Relaxed point defects in LiHgAsO4 (Cmcm)

Each is one defect in a periodic cell, named by the atoms that it adds and removes. Nearby atoms may have rearranged, and its site needn't be the most stable one. Unless it was free, the lattice is the bulk crystal's, which may come from another functional.

One O vacancy (As16Hg16Li16O63), relaxed in r2SCAN:
111
Lattice="-11.6424 0 0 5.8212 -9.0232 6.6404 0 18.0465 0" pbc="T T T"
O 0 2.153 0.015
Li -8.993 4.498 0.078
Li -2.649 4.498 0.078
O 0 6.938 0.18
O -5.821 15.908 0.227
Li 0 0.104 0.284
O -8.674 2.418 0.44
O -2.969 2.418 0.44
O -8.829 11.53 0.404
O -2.814 11.53 0.404
O -5.821 7.004 0.545
O 0 15.982 0.546
Hg -5.821 2.779 1.443
Hg 0 11.73 1.436
As 0 5.897 1.528
O -7.17 13.773 1.529
O -4.472 13.773 1.529
As -5.821 14.795 1.506
Hg -8.708 -1.823 1.639
Hg -2.935 -1.823 1.639
O -1.383 4.94 1.605
O 1.383 4.94 1.605
Hg -8.746 7.243 1.634
Hg -2.897 7.243 1.634
O -7.235 9.594 1.623
O -4.408 9.594 1.623
O -10.121 0.309 1.725
O -7.385 0.314 1.714
O -4.258 0.314 1.714
O -1.521 0.309 1.725
As -8.752 1.302 1.725
As -2.89 1.302 1.725
O -9.992 9.347 1.701
O -1.65 9.347 1.701
As -8.698 10.429 1.704
As -2.944 10.429 1.704
Hg -5.821 11.701 1.658
O -1.368 13.838 1.729
O 1.368 13.838 1.729
O -7.186 4.879 1.772
O -4.456 4.879 1.772
As -5.821 5.872 1.834
As 0 14.819 1.8
Hg 0 2.74 2.161
O -5.821 -2.147 2.81
O 0 7.043 2.797
O -8.842 2.39 3.037
O -2.8 2.39 3.037
O -8.717 11.499 3.022
O -2.925 11.499 3.022
Li -5.821 0.031 3.091
O -5.821 6.95 3.149
O 0 -2.215 3.158
Li 0 9.06 3.152
Li -2.667 13.51 3.316
Li 2.667 13.51 3.316
Li 0 -0.308 3.373
Li -8.632 4.544 3.397
Li -3.011 4.544 3.397
O -5.821 2.134 3.483
O 0 11.102 3.483
Li -5.821 9.077 3.564
O -2.963 -2.467 3.658
O 2.963 -2.467 3.658
O -2.9 6.639 3.663
O 2.9 6.639 3.663
O -5.821 11.085 3.93
As 0 3.25 4.69
As 0 -5.886 4.809
Hg -5.821 -2.841 4.806
As -5.821 3.183 4.819
Hg 0 6.308 4.796
O -1.358 -4.886 4.878
O 1.358 -4.886 4.878
As -2.896 -1.346 4.942
As 2.896 -1.346 4.942
O -1.519 -0.366 4.909
O 1.519 -0.366 4.909
O -7.189 4.167 4.906
O -4.454 4.167 4.906
O -1.373 4.249 4.922
O 1.373 4.249 4.922
O -4.256 -0.348 4.952
O 4.256 -0.348 4.952
As -2.906 7.715 4.982
As 2.906 7.715 4.982
O -4.264 8.716 5.014
O -1.526 8.682 5.003
O 1.526 8.682 5.003
O 4.264 8.716 5.014
Hg -2.948 10.835 5.043
Hg 2.948 10.835 5.043
Hg -2.893 1.777 5.068
Hg 2.893 1.777 5.068
O -4.46 -4.882 5.188
O 4.46 -4.882 5.188
Hg 0 -2.824 5.23
Hg -5.821 6.305 5.178
As -5.821 -5.894 5.25
O 0 2.072 5.932
O 0 -7 6.106
O -5.821 2.017 6.081
O -2.829 -2.427 6.26
O 2.829 -2.427 6.26
Li -5.821 -0.086 6.276
O -2.955 6.582 6.261
O 2.955 6.582 6.261
Li 0 8.973 6.419
Li 0 0.088 6.603
Li -2.708 4.511 6.577
Li 2.708 4.511 6.577
